Relaxed surfaces of YSnF7 (P21)

Miller indices refer to the conventional cell with roughly a = 6.0 Å, b = 5.6 Å, c = 8.2 Å, beta = 101.5°. A slab's termination, or an adsorbate's site, needn't be the most stable one. Unless it was free, the lattice is the bulk crystal's, which may come from another functional.

A (001) slab (28 F, 4 Sn and 4 Y atoms), relaxed in r2SCAN+rVV10:
36
Lattice="5.6883 0 0 0 5.9197 0 0 0 31.5473" pbc="T T F"
F 4.347 1.337 7.647
Sn 4.248 1.21 9.525
F 5.63 5.669 9.54
F 2.75 5.779 9.46
F 2.821 2.625 9.615
F 5.603 2.689 9.76
Y 1.456 4.202 10.427
F 4.193 1.077 11.501
F 3.225 4.477 11.684
F 1.33 2.567 12.045
F 0.396 5.069 12.075
Y 4.281 5.45 13.292
F 2.849 1.214 13.855
F 0.12 1.007 13.971
Sn 1.368 2.526 14.011
F 5.432 3.656 14.134
F 2.573 4.073 14.155
F 4.259 5.576 15.59
F 1.415 2.355 15.958
F 5.417 3.858 17.393
F 2.588 4.275 17.413
Sn 4.212 5.405 17.536
F 2.965 1.004 17.577
F 0.005 0.798 17.692
Y 1.437 2.481 18.256
F 3.24 2.863 19.472
F 4.174 5.365 19.502
F 0.381 3.455 19.863
F 1.349 0.935 20.046
Y 4.3 3.729 21.12
F 2.758 5.242 21.787
F 5.665 5.306 21.932
Sn 1.403 0.802 22.022
F 2.786 2.262 22.007
F 5.594 2.153 22.087
F 1.503 0.674 23.9

A (100) slab (28 F, 4 Sn and 4 Y atoms), relaxed in r2SCAN+rVV10:
36
Lattice="5.6883 0 0 0 8.2029 0 0 0 28.0284" pbc="T T F"
F 0.367 1.302 7.836
F 3.167 1.632 8.634
F 1.24 3.683 9.185
Sn 1.419 1.59 9.378
F 1.493 7.705 9.667
Y 1.412 5.533 10.419
F 5.47 1.728 10.539
F 3.267 4.462 10.792
F 2.363 1.918 11.14
F 5.297 6.635 11.347
F 0.322 4.175 11.599
Y 4.241 2.852 12.012
F 2.482 6.674 11.974
F 4.2 0.566 12.622
Sn 4.192 6.848 12.981
F 4.129 4.905 13.299
F 0.171 2.42 13.512
F 2.927 2.633 13.874
F 0.082 6.98 14.154
F 3.015 7.193 14.517
F 1.285 4.708 14.729
Sn 1.348 2.766 15.047
F 1.355 0.844 15.406
Y 1.397 6.761 16.016
F 5.326 2.939 16.055
F 3.166 5.438 16.43
F 2.453 2.978 16.682
F 5.207 7.695 16.889
F 0.422 5.151 17.237
F 2.625 7.886 17.49
Y 4.256 4.08 17.61
F 4.337 1.908 18.361
Sn 4.263 8.024 18.65
F 4.084 5.93 18.844
F 0.323 7.981 19.395
F 3.211 0.108 20.193

A (101) slab (42 F, 6 Sn and 6 Y atoms), relaxed in r2SCAN+rVV10 with the first 18 atoms held:
54
Lattice="5.6883 0 0 0 11.2011 0 0 0 26.7471" pbc="T T F"
F 2.518 3.413 11.86
F 1.295 5.956 11.934
Y 1.469 8.383 11.938
F 5.487 3.651 12.312
F 3.017 10.039 12.28
F 4.248 1.318 12.379
F 0.177 10.227 12.624
F 3.128 7.561 13.095
Sn 1.414 4.429 13.185
Sn 4.258 10.933 13.562
F 0.284 7.801 13.652
F 3.021 5.135 14.123
F 2.643 0.51 14.435
F 1.404 2.843 14.368
F 0.172 5.323 14.467
Y 4.313 6.979 14.809
F 4.139 9.406 14.813
F 5.362 0.749 14.887
F 1.205 2.045 7.747
F 0.244 10.623 7.654
F 4.46 8.105 7.989
F 2.846 5.855 8.109
F 3.063 11.069 8.098
Y 1.576 4.083 8.248
F 5.676 5.643 8.289
F 3.529 3.328 8.668
Sn 1.389 0.248 8.908
Sn 4.263 6.754 9.277
F 5.494 1.046 9.899
F 0.538 3.608 9.932
F 2.458 1.409 10.179
F 1.348 9.945 10.227
F 2.752 7.582 10.26
F 4.042 5.176 10.446
F 5.501 7.593 10.581
Y 4.288 2.727 10.656
Y 1.444 1.435 16.091
F 2.657 7.769 16.166
F 1.198 10.187 16.301
F 4.192 5.418 16.52
F 5.596 7.78 16.487
F 5.302 2.753 16.568
F 3.382 0.554 16.815
F 2.65 3.115 16.848
Sn 1.419 8.609 17.47
Sn 4.233 3.913 17.839
F 0.685 0.833 18.079
Y 4.42 0.079 18.499
F 2.832 9.719 18.458
F 0.219 4.294 18.649
F 0.002 9.507 18.638
F 1.616 7.257 18.758
F 4.049 2.116 19
F 3.088 4.74 19.093
